Relaxed surfaces of InAsGeO6 (P312)

Miller indices refer to the conventional cell with roughly a = 4.9 Å, c = 4.5 Å. A slab's termination, or an adsorbate's site, needn't be the most stable one. Unless it was free, the lattice is the bulk crystal's, which may come from another functional.

A (11-20) slab (5 As, 5 Ge, 5 In and 30 O atoms), relaxed in r2SCAN+rVV10:
45
Lattice="4.5783 0 0 0 8.4183 0 0 0 25.8898" pbc="T T F"
O 1.507 2.396 7.122
O 0.844 5.528 7.073
O 1.507 8.276 7.281
Ge 1.705 6.694 8.002
In 0.274 3.867 8.088
As 2.239 1.249 8.155
O 3.529 0.231 8.633
O 3.315 2.767 8.916
O 3.072 5.808 8.856
O 1.328 1.529 9.658
O 1.083 6.897 9.705
O 1.245 4.266 9.934
In 4.515 0.106 10.525
Ge 2.368 2.903 10.511
As 2.258 5.704 10.497
O 3.334 4.374 11.144
O 3.253 6.974 11.328
O 3.348 1.638 11.454
O 1.268 5.81 12.048
O 1.3 2.749 12.074
O 1.27 0.121 12.295
As 2.289 1.495 12.945
In 0 4.281 12.945
Ge 2.289 7.099 12.945
O 3.308 0.121 13.595
O 3.278 2.749 13.816
O 3.31 5.81 13.842
O 1.23 1.638 14.436
O 1.325 6.974 14.562
O 1.244 4.374 14.746
In 0.063 0.106 15.365
Ge 2.21 2.903 15.379
As 2.32 5.704 15.393
O 3.333 4.266 15.956
O 3.25 1.529 16.232
O 3.495 6.897 16.185
O 1.263 2.767 16.974
O 1.507 5.808 17.034
O 1.049 0.231 17.256
As 2.339 1.249 17.735
In 4.304 3.867 17.802
Ge 2.873 6.694 17.888
O 3.071 8.276 18.609
O 3.071 2.396 18.768
O 3.735 5.528 18.816

A (0001) slab (6 As, 6 Ge, 6 In and 36 O atoms), relaxed in r2SCAN+rVV10:
54
Lattice="4.8603 0 0 0 8.4183 0 0 0 28.075" pbc="T T F"
In 0.011 0.025 8.172
O 3.874 1.725 8.286
O 3.879 6.733 8.307
O 1.986 8.391 8.263
O 1.427 2.609 8.393
O 1.521 5.828 8.409
O 4.194 4.192 8.462
Ge 2.401 1.49 9.422
As 4.857 2.89 9.373
Ge 0.025 5.541 9.401
As 2.422 6.93 9.412
O 3.184 8.386 10.301
O 0.77 1.408 10.357
O 0.856 7.022 10.38
O 3.352 2.664 10.485
O 0.686 4.166 10.523
O 3.307 5.788 10.489
In 2.46 4.203 11.724
In 4.831 0.003 11.789
O 3.994 1.556 13.026
O 1.511 2.679 13.014
O 4.202 4.175 13.028
O 1.572 5.763 13.008
O 3.945 6.893 13.019
O 1.788 8.385 13.004
Ge 2.423 1.401 14.043
As 0.003 2.804 14.038
Ge 0.007 5.61 14.032
As 2.427 7.013 14.036
O 3.297 5.765 15.049
O 3.088 8.384 15.047
O 0.858 1.554 15.067
O 3.346 2.684 15.056
O 0.642 4.176 15.071
O 0.919 6.888 15.061
In 2.459 4.212 16.286
In 4.83 8.412 16.351
O 3.983 1.579 17.585
O 3.939 6.873 17.59
O 1.744 8.375 17.551
O 1.574 2.813 17.695
O 1.66 5.617 17.718
O 4.107 4.177 17.774
Ge 2.406 1.332 18.674
As 0.008 2.721 18.663
Ge 0.029 5.699 18.653
As 2.433 7.099 18.702
O 3.097 8.401 19.613
O 0.909 1.619 19.666
O 1.003 6.818 19.682
O 3.412 2.524 19.768
O 0.444 4.182 19.812
O 3.417 5.934 19.789
In 2.419 4.234 19.903

A (11-20) slab (8 As, 8 Ge, 8 In and 48 O atoms), relaxed in r2SCAN+rVV10 with the first 24 atoms held:
72
Lattice="4.5783 0 0 0 8.4183 0 0 0 33.1803" pbc="T T F"
O 3.308 0.032 13.601
O 3.308 2.657 13.805
O 3.308 5.73 13.86
O 1.271 1.521 14.46
O 1.271 6.866 14.515
O 1.271 4.241 14.719
In 0 0 15.375
Ge 2.289 2.806 15.375
As 2.289 5.612 15.375
O 3.308 4.241 16.031
O 3.308 6.866 16.235
O 3.308 1.521 16.29
O 1.271 2.657 16.945
O 1.271 5.73 16.891
O 1.271 0.032 17.149
As 2.289 1.403 17.805
In 0 4.209 17.805
Ge 2.289 7.015 17.805
O 3.308 0.032 18.461
O 3.308 2.657 18.665
O 3.308 5.73 18.72
O 1.271 1.521 19.321
O 1.271 6.866 19.376
O 1.271 4.241 19.58
O 1.516 2.305 7.12
O 0.851 5.436 7.074
O 1.512 8.185 7.28
Ge 1.712 6.603 8.001
In 0.282 3.773 8.088
As 2.245 1.157 8.155
O 3.534 0.137 8.632
O 3.323 2.673 8.917
O 3.079 5.716 8.855
O 1.333 1.438 9.657
O 1.09 6.806 9.703
O 1.254 4.171 9.933
In 4.517 0.014 10.523
Ge 2.376 2.809 10.514
As 2.266 5.612 10.495
O 3.342 4.282 11.145
O 3.259 6.882 11.332
O 3.35 1.544 11.458
O 1.274 5.716 12.039
O 1.307 2.659 12.079
O 1.274 0.033 12.284
As 2.284 1.403 12.95
In 0.009 4.2 12.941
Ge 2.279 7.011 12.942
Ge 2.299 2.802 20.238
As 2.295 5.613 20.231
In 4.57 8.409 20.239
O 3.305 4.243 20.897
O 3.304 1.507 21.141
O 3.272 6.868 21.101
O 1.228 5.753 21.722
O 1.32 2.672 21.848
O 1.237 0.073 22.035
As 2.312 1.402 22.686
In 0.061 4.223 22.657
Ge 2.202 7.018 22.666
O 3.324 8.38 23.247
O 3.488 2.597 23.477
O 3.246 5.647 23.523
O 1.499 1.507 24.325
O 1.256 6.882 24.263
O 1.044 4.346 24.548
As 2.333 5.367 25.025
In 4.296 7.982 25.092
Ge 2.867 2.394 25.18
O 3.066 3.976 25.9
O 3.727 1.226 26.106
O 3.062 6.514 26.06
